Relaxed crystal structures

MnTcO3 (R32), relaxed in r2SCAN+U:
{"group": "R32", "cell": {"a": 5.26, "c": 14.213}, "sites": [["Tc", "6c", 0, 0, 0.0996], ["Mn", "6c", 0, 0, 0.3937], ["O", "9d", 0.2847, 0, 0], ["O", "9e", 0.6677, 0, 0.5]]}
